Relaxed structures: amorphous Hf37La31Al25Ba7 oxide

A learned potential made each cell by melting and quenching, and DFT then relaxed it at 0 K.

A cell of the glass, with its volume free (Al10Ba3Hf14La12O64), relaxed in r2SCAN+rVV10:
103
Lattice="11.2555 0 0 0 11.2555 0 0 0 11.2555" pbc="T T T"
O 4.912 0.781 0.141
Al 10.914 7.538 0.424
O 0.741 0.069 0.549
O 7.566 0.655 0.475
O 9.795 9.85 0.528
O 2.713 6.325 0.656
Al 1.665 1.589 0.808
La 7.141 4.127 0.958
Al 3.719 7.73 1.012
O 3.006 9.299 0.992
O 9.266 7.307 1.149
Al 8.352 8.959 1.061
O 2.526 3.283 1.195
O 0.126 2.423 1.371
O 6.711 8.129 1.503
La 9.57 0.597 1.737
O 4.985 3.045 1.76
O 9.789 4.381 1.845
O 0.643 8.055 1.77
Hf 1.329 9.934 1.896
O 2.708 0.781 2.129
La 6.024 0.768 2.369
O 7.997 10.038 2.507
O 7.663 2.514 2.587
O 4.332 7.24 2.614
O 7.074 5.786 2.68
Al 10.963 3.394 2.781
La 1.977 6.023 2.946
Al 6.07 7.215 2.887
Hf 9.171 6.076 3.007
Hf 3.1 2.875 3.215
O 11.136 10.628 3.237
O 1.21 3.904 3.485
O 2.241 9.543 3.732
O 10.986 6.22 3.774
O 10.133 2.307 3.879
Hf 3.256 0.009 4.034
O 5.136 10.333 4.04
O 4.512 1.673 4.174
O 3.811 4.444 4.22
O 8.817 7.781 4.162
O 7.493 0.584 4.402
Hf 7.547 9.671 4.404
O 1.969 1.565 4.48
Hf 8.1 2.553 4.524
O 6.285 7.916 4.53
O 8.729 4.664 4.572
La 11.156 8.439 4.761
O 2.083 7.056 4.966
La 11.247 0.646 5.216
La 4.026 8.434 5.341
O 9.343 10.15 5.36
O 6.491 2.989 5.691
Hf 4.895 4.238 5.953
O 3.223 10.759 6.027
Ba 10.853 4.034 6.137
La 7.849 6.402 6.119
O 9.059 1.663 6.309
O 4.085 6.08 6.479
O 6.982 10.346 6.482
La 5.199 0.849 6.573
Al 8.582 11.212 6.554
O 0.688 9.938 6.658
Hf 2.093 6.219 6.816
O 0.181 7.113 6.907
O 4.137 2.992 7.214
O 1.848 4.286 7.222
O 6.253 5.147 7.266
O 1.037 1.419 7.428
O 2.76 8.171 7.407
Al 2.017 11.102 7.415
O 9.148 5.157 7.609
O 8.27 7.902 7.817
O 3.417 0.797 8.144
Hf 0.957 8.456 8.246
O 5.524 8.543 8.175
O 8.963 10.725 8.193
Ba 7.76 3.141 8.335
Hf 2.408 2.613 8.421
Hf 7.232 9.511 8.479
La 4.882 6.401 8.768
O 6.344 0.179 8.964
O 1.978 6.539 8.972
O 1.531 10.26 8.974
La 9.109 6.479 9.463
O 0.783 3.657 9.74
O 3.536 4.159 9.807
La 10.619 10.978 9.832
O 11.021 8.164 9.959
Ba 3.869 10.215 9.985
O 2.49 1.711 10.44
O 6.11 2.801 10.356
Hf 1.887 5.267 10.443
O 6.791 6.126 10.381
Al 6.427 1.016 10.502
O 9.891 1.788 10.527
O 8.803 4.322 10.451
O 7.58 8.859 10.482
O 4.733 7.789 10.841
Hf 10.509 3.578 11.071
Al 6.431 7.661 11.106
Hf 4.159 2.693 11.212
O 0.021 5.779 11.198

A cell of the glass, with its volume free (Al9Ba3Hf14La11O61), relaxed in r2SCAN+rVV10:
98
Lattice="11.1889 0 0 0 11.1889 0 0 0 11.1889" pbc="T T T"
La 10.968 8.647 0.058
La 8.431 0.807 0.522
O 9.498 6.816 0.522
O 4.557 7.396 0.535
O 2.097 7.511 0.512
O 0.745 5.272 0.62
O 5.231 9.923 0.761
Hf 3.397 8.944 1.212
O 6.759 5.306 1.269
Al 2.211 5.93 1.381
O 9.524 4.184 1.494
O 1.981 1.359 1.728
O 3.541 4.885 1.777
O 1.446 9.765 1.948
O 7.188 2.358 2.04
Hf 10.469 5.866 2.12
Al 6.119 10.033 2.277
O 7.737 10.708 2.259
Hf 7.82 4.17 2.528
O 10.618 7.939 2.503
O 6.572 8.315 2.511
La 5.196 6.348 2.739
O 10.333 1.636 2.85
O 1.479 6.522 2.932
Hf 0.743 0.373 2.959
O 3.554 8.459 3.154
O 5.066 11.07 3.243
Ba 3.819 2.449 3.278
O 8.873 5.984 3.455
Hf 1.013 8.536 3.649
La 8.636 8.492 3.712
O 10.186 10.389 3.703
O 0.305 4.574 3.853
O 6.462 4.784 4.012
La 8.015 1.014 4.095
O 1.408 1.769 4.372
Hf 10.82 2.789 4.444
O 8.859 3.511 4.363
O 1.396 10.345 4.558
Hf 1.736 5.646 4.848
O 3.565 4.877 4.913
Al 3.734 8.359 4.908
Al 5.144 10.909 4.977
O 5.049 7.209 5.189
O 2.201 7.584 5.186
O 6.812 10.305 5.181
Hf 7.991 5.275 5.333
O 10.868 8.331 5.251
O 9.848 1.121 5.609
O 4.634 1.28 5.633
Hf 10.707 10.433 5.71
O 8.135 7.233 5.755
O 4.226 9.699 5.858
Al 4.727 5.68 5.994
O 7.512 2.128 6.138
O 11.059 2.967 6.555
O 6.304 5.17 6.631
O 0.704 5.678 6.551
O 9.21 9.692 6.817
La 2.569 1.176 6.873
O 9.088 4.75 6.929
La 6.417 8.592 6.883
Hf 9.079 2.635 7.161
O 0.755 10.997 7.213
La 10.188 7.352 7.339
O 2.357 3.58 7.4
Al 0.699 4.177 7.464
O 3.892 6.064 7.515
La 6.012 1.56 7.721
O 6.736 10.556 8.231
Al 3.448 4.551 8.331
Al 6.464 4.626 8.305
O 4.123 0.364 8.434
O 4.948 3.681 8.546
O 9.385 1.087 8.649
O 7.626 3.288 8.554
O 8.138 8.019 8.659
Hf 8.546 9.949 8.816
Hf 11.169 0.301 9.03
O 0.07 4.348 9.074
O 10.61 9.551 9.058
O 1.608 1.425 9.301
O 5.212 8.753 9.326
O 0.614 7.062 9.418
La 3.262 7.604 9.427
O 6.602 5.721 9.62
O 2.75 5.188 9.819
Hf 5.093 10.807 10.033
Al 1.001 5.456 10.057
O 6.614 0.936 10.327
Ba 9.013 4.752 10.289
O 2.875 9.968 10.636
O 8.466 9.78 10.82
La 6.857 7.633 10.957
O 0.044 0.082 11.065
Hf 2.203 0.671 11.072
O 4.072 1.21 11.071
Ba 5.158 3.556 11.183

A cell of the glass, with its volume free (Al10Ba2Hf14La12O63), relaxed in r2SCAN+rVV10:
101
Lattice="11.1356 0 0 0 11.1356 0 0 0 11.1356" pbc="T T T"
Hf 2.185 9.046 0.124
O 7.199 10.262 0.11
O 10.256 0.742 0.203
O 7.64 1.835 0.498
O 2.51 4.708 0.567
O 10.861 3.687 0.718
La 8.168 8.143 0.651
Al 5.415 9.486 0.735
O 4.957 0.102 0.769
O 5.622 5.754 0.934
O 9.959 6.565 0.889
O 1.591 10.68 0.939
La 5.868 3.455 1.156
O 8.189 4.244 1.32
O 3.798 8.901 1.317
Hf 1.711 3.02 1.37
Hf 9.399 2.521 1.512
O 1.332 7.599 1.539
Hf 7.051 0.314 1.758
O 10.017 9.204 1.935
Hf 10.924 10.993 1.986
O 3.305 2.036 2.172
O 6.38 9.497 2.344
O 0.18 1.868 2.493
O 8.899 0.589 2.552
Ba 3.604 6.486 2.569
Hf 10.672 7.389 2.589
La 3.47 10.943 2.776
O 8.445 7.251 2.916
O 6.069 1.485 3.076
O 1.912 4.076 3.141
Hf 8.311 5.184 3.192
O 1.128 10.351 3.393
O 9.01 3.181 3.483
O 6.329 4.539 3.558
O 10.366 5.583 3.651
La 3.865 3.142 4.32
La 0.104 3.444 4.342
La 7.623 8.85 4.549
O 11.037 8.058 4.568
O 3.158 8.716 4.64
O 4.182 5.349 4.833
La 7.602 1.781 4.919
O 3.189 0.681 5.011
Al 6.088 5.563 5.106
Hf 1.304 9.319 5.074
O 7.963 5.659 5.156
O 5.714 7.427 5.221
O 5.485 10.251 5.449
O 8.663 10.793 5.388
Al 4.619 8.742 5.627
O 1.927 2.768 5.746
O 0.644 11.105 5.85
O 9.897 1.876 5.983
Al 4.546 0.425 6.146
O 5.35 1.979 6.125
La 10.178 6.366 6.143
Al 10.075 0.15 6.306
Al 1.934 1.086 6.392
O 1.545 5.54 6.481
O 8.55 8.1 6.529
O 5.807 4.801 6.696
La 3.807 6.095 7.066
O 10.475 4.168 7.188
O 1.257 8.874 7.172
O 7.731 2.787 7.307
O 3.99 8.697 7.321
O 3.238 0.141 7.418
Al 9.469 2.759 7.418
Hf 1.412 3.84 7.496
O 1.151 1.776 7.905
Hf 5.794 3.2 7.917
O 10.112 10.813 8.008
O 3.573 3.729 8.084
Al 2.597 9.705 8.111
O 5.879 7.208 8.275
O 10.083 7.098 8.37
Hf 7.853 8.016 8.369
O 6.617 9.664 8.411
Hf 10.882 8.922 8.705
O 5.772 1.379 8.877
Al 5.139 8.762 8.868
O 9.742 2.172 9.048
O 1.3 10.434 9.334
La 7.871 0.343 9.417
O 1.429 4.422 9.362
Hf 0.251 1.067 9.626
O 6.415 4.306 9.56
O 3.801 5.959 9.587
O 9.062 9.139 9.645
O 3.608 9.483 9.635
Al 3.161 4.319 9.942
Ba 8.975 4.586 9.935
La 3.794 1.003 10.015
O 7.769 6.712 9.965
O 1.025 8.017 9.972
Hf 5.746 6.146 10.141
O 4.249 3.118 10.65
O 5.653 8.253 10.62
O 1.677 1.95 10.693
La 0.689 5.936 10.913

A cell of the glass, with its volume free (Al9Ba3Hf14La11O61), relaxed in r2SCAN+rVV10:
98
Lattice="11.1582 0 0 0 11.1582 0 0 0 11.1582" pbc="T T T"
O 0.919 5.423 0.014
O 6.255 0.105 0.132
Hf 5.288 1.925 0.095
Al 2.517 8.615 0.177
O 1.038 9.551 0.188
O 3.896 9.717 0.195
O 1.756 2.703 0.346
O 8.961 7.469 0.251
La 8.508 0.729 0.706
O 7.184 2.975 0.697
Hf 7.007 7.181 0.772
O 9.819 4.489 0.983
O 5.087 6.573 1.234
O 2.456 7.372 1.406
O 9.973 10.503 1.643
O 4.106 1.852 1.658
Al 2.717 2.995 1.793
Al 0.306 9.63 1.754
O 3.299 4.645 1.954
O 6.793 8.72 1.995
Hf 8.431 3.968 2.233
La 0.314 5.914 2.364
O 7.608 5.894 2.405
La 5.197 10.327 2.504
O 9.016 2.034 2.593
O 10.966 8.178 2.61
O 1.404 10.648 2.658
O 7.462 0.007 2.808
Hf 3.743 6.564 2.782
La 0.112 1.239 3.345
O 1.861 2.671 3.262
La 8.742 9.121 3.262
O 3.95 8.498 3.556
O 7.043 3.445 3.841
O 9.84 4.465 3.77
O 2.073 6.187 3.91
Hf 7.628 1.471 4.189
O 5.562 0.892 4.251
Ba 4.142 3.025 4.511
O 10.131 10.573 4.469
O 4.814 6.241 4.586
La 7.024 5.707 4.681
Ba 1.25 9.021 4.675
O 6.151 9.444 5.135
O 9.484 2.056 5.176
O 10.976 6.782 5.332
O 8.361 7.661 5.335
Al 10.013 3.742 5.373
Hf 4.552 8.245 5.483
O 7.86 11.103 5.735
O 3.747 10.156 5.813
O 0.857 0.345 5.981
Hf 5.598 0.145 6.139
La 1.767 5.798 6.143
Hf 9.927 0.239 6.299
O 6.567 2.125 6.301
O 0.257 3.812 6.409
O 8.8 4.658 6.386
O 2.821 3.811 6.616
Hf 9.623 6.574 6.689
O 2.931 7.771 6.716
Hf 7.579 9.071 6.707
O 4.097 1.249 6.838
O 6.011 7.555 6.801
Hf 2.431 0.026 7.192
O 9.521 9.649 7.179
Hf 7.694 3.064 7.586
Al 1.388 3.302 7.729
O 9.316 1.703 7.761
O 6.479 4.731 7.844
O 6.384 10.295 7.915
O 10.915 6.532 8.145
O 8.242 7.443 8.065
O 1.968 1.721 8.261
La 4.357 3.067 8.253
Al 3.3 8 8.435
O 3.835 9.675 8.506
Hf 6.379 6.648 8.625
O 1.266 10.356 8.565
O 4.397 6.614 8.75
O 0.086 3.438 9.121
O 2.41 4.24 9.129
O 6.599 2.365 9.177
Al 9.933 2.314 9.284
Ba 10.518 8.957 9.438
O 8.682 3.615 9.511
O 2.334 7.72 9.844
Hf 5.293 10.088 9.818
O 4.186 1.005 9.877
O 6.227 8.265 10.115
La 9.779 5.706 10.183
Al 6.967 3.853 10.264
La 1.784 0.514 10.418
O 10.354 1.051 10.382
Al 1.198 3.915 10.383
O 7.133 5.638 10.359
O 5.062 3.819 10.517
La 3.484 5.731 10.815

A cell of the glass, with its volume free (Al9Ba2Hf14La13O63), relaxed in r2SCAN+rVV10:
101
Lattice="11.3309 0 0 0 11.3309 0 0 0 11.3309" pbc="T T T"
Hf 4.129 4.471 0.046
O 9.668 5.729 0.257
O 1.517 1.137 0.396
O 4.714 9.555 0.387
Hf 9.814 2.872 0.599
O 3.991 6.731 0.647
La 7.281 5.18 0.689
La 6.387 1.461 0.878
Hf 6.604 8.915 0.872
O 10.205 0.996 0.971
O 7.525 10.574 1.137
Hf 10.152 7.442 1.37
O 5.3 3.876 1.54
O 2.66 4.818 1.672
O 0.681 6.656 1.69
O 8.172 3.096 1.823
O 7.959 7.572 1.766
O 11.226 3.394 1.943
O 2.467 8.793 1.964
O 10.642 9.318 2.04
Hf 0.59 1.41 2.233
Hf 2.781 6.826 2.324
Hf 3.907 10.233 2.288
O 4.739 0.748 2.354
O 5.532 8.902 2.638
O 7.198 5.2 2.99
O 2.085 11.303 3.02
La 8.774 10.677 3.176
La 3.734 3.325 3.279
Al 8.051 6.65 3.33
O 9.811 6.704 3.322
O 10.773 0.423 3.543
O 7.556 1.269 3.564
Hf 7.526 3.313 3.786
La 0.151 5.072 3.843
O 1.366 2.319 3.931
O 4.105 6.895 3.853
La 0.673 9.333 3.93
O 1.53 7.097 4.208
O 4.121 10.11 4.346
O 5.649 3.076 4.385
O 9.233 4.241 4.465
Al 2.118 0.804 4.645
O 7.142 7.348 4.604
Hf 5.322 8.442 4.623
La 5.605 0.639 4.819
O 2.774 4.792 4.83
O 7.037 9.911 4.796
O 9.844 9.316 5.179
O 3.457 1.608 5.403
Al 2.821 6.557 5.351
Ba 10.58 1.943 5.626
O 1.147 11.105 5.72
O 7.813 2.885 6.032
Hf 8.166 8.516 5.965
O 3.723 8.001 6.065
O 10.965 4.679 6.219
Hf 8.915 4.72 6.412
O 8.831 6.678 6.651
O 8.919 0.423 6.841
O 6.158 8.515 6.773
La 3.19 3.738 6.903
O 2.149 6.072 6.998
Al 7.575 1.468 7.112
O 5.99 0.561 7.222
O 4.992 5.923 7.424
Al 4.774 7.601 7.411
La 10.671 10.322 7.38
Ba 2.75 10.383 7.762
O 1.182 3.027 7.927
Al 11.309 4.262 7.92
O 0.628 8.487 7.887
O 8.703 9.063 7.924
O 5.191 3.422 8.006
O 9.7 3.535 7.993
Al 1.304 6.92 8.277
O 7.635 4.936 8.361
Al 5.863 4.951 8.528
O 7.412 2.014 8.744
O 3.226 1.367 8.787
O 11.304 5.781 8.809
La 6.645 9.879 8.81
O 4.478 8.542 8.868
Hf 5.2 1.675 9.026
Al 8.314 3.431 9.042
O 0.449 0.302 9.139
La 9.189 7.129 9.23
Hf 1.494 1.97 9.807
O 2.211 6.848 9.815
O 5.962 0.191 10.154
O 5.567 5.313 10.226
O 11.16 3.155 10.384
O 2.536 3.746 10.369
O 7.193 8.165 10.399
O 2.227 9.657 10.359
Hf 3.501 8.233 10.608
O 5.013 2.668 10.712
O 8.263 3.448 10.734
O 10.359 8.294 10.824
La 0.837 5.208 11.127
La 0.257 10.308 11.163

A cell of the glass, with its volume free (Al10Ba3Hf14La12O64), relaxed in r2SCAN+rVV10:
103
Lattice="11.2916 0 0 0 11.2916 0 0 0 11.2916" pbc="T T T"
O 8.915 0.68 0.209
Al 6.133 9.281 0.209
La 3.125 0.653 0.394
O 7.919 9.271 0.353
O 0.822 7.577 0.516
Al 6.102 6.206 0.861
O 5.372 7.81 0.901
O 1.637 10.193 1.016
O 6.347 2.441 1.104
La 9.511 7.248 1.115
O 2.973 5.732 1.198
O 9.944 9.661 1.427
O 2.356 2.717 1.504
La 8.918 2.955 1.636
O 6.389 10.315 1.918
La 4.228 3.955 2.032
Hf 1.524 6.703 2.125
Al 8.168 9.847 2.104
O 10.965 2.167 2.167
O 6.001 5.467 2.446
O 0.684 4.889 2.542
La 11.175 11.129 2.54
Hf 6.337 0.922 2.552
O 4.346 0.965 2.587
O 9.118 5.086 2.712
Ba 4.16 9.269 2.818
O 8.482 0.136 2.943
Hf 1.278 2.924 3.23
O 8.097 8.416 3.174
O 11.057 7.243 3.323
O 7.665 2.489 3.579
O 2.321 7.744 3.57
O 1.47 1.11 4.109
Hf 10.589 5.398 4.097
O 3.097 3.454 4.15
La 7.033 4.732 4.357
O 6.149 0.653 4.558
O 0.237 9.962 4.645
O 0.256 3.727 4.838
O 5.497 8.458 4.753
Hf 8.251 0.89 4.911
La 3.883 1.329 5.045
Hf 0.897 8.073 5.052
Hf 7.508 8.424 5.1
O 10.282 0.992 5.314
Al 0.771 0.169 5.508
O 9.15 4.927 5.481
O 8.212 10.282 5.519
O 0.442 6.212 5.702
O 7.105 6.496 5.924
O 2.515 10.953 5.971
O 4.318 5.808 6.073
O 9.304 7.766 6.091
O 2.696 8.131 6.108
O 5.99 3.715 6.222
Hf 4.69 7.757 6.435
La 2.244 4.845 6.457
O 8.056 1.919 6.726
La 10.309 3.048 6.706
Al 8.715 6.193 6.761
O 0.44 8.642 7.056
O 6.597 8.865 7.13
La 9.67 9.839 7.233
O 1.691 2.534 7.293
O 0.363 11.214 7.31
O 4.9 1.522 7.352
Al 6.512 2.519 7.449
Al 5.352 4.966 7.392
Hf 2.193 9.659 7.593
O 9.632 5.043 7.949
O 4.063 9.037 7.975
O 3.96 4.093 8.127
O 5.439 6.608 8.163
Hf 3.319 2.259 8.5
O 8.247 6.922 8.482
Al 6.732 7.767 8.502
O 6.668 4.153 8.613
O 1.648 5.682 8.713
O 2.731 0.125 8.769
La 11.229 7.019 8.766
La 5.477 10.723 8.757
O 10.389 2.075 8.922
Hf 0.711 0.839 9.074
O 6.79 1.621 9.101
O 8.663 10.702 9.209
O 1.636 8.882 9.478
Hf 8.686 1.366 9.705
Hf 8.484 5.197 9.693
O 6.181 8.71 9.805
O 1.84 2.149 10.039
Ba 3.633 7.144 10.095
O 4.423 2.143 10.252
O 10.297 8.655 10.336
O 11.222 10.961 10.447
Hf 6.069 3.186 10.486
O 8.255 3.309 10.572
O 10.157 5.593 10.645
Al 9.379 10.141 10.892
Ba 1.083 4.271 11.012
Al 0.712 9.265 10.986
O 4.908 10.542 11.041
O 5.303 4.899 11.171
O 7.635 6.198 11.274
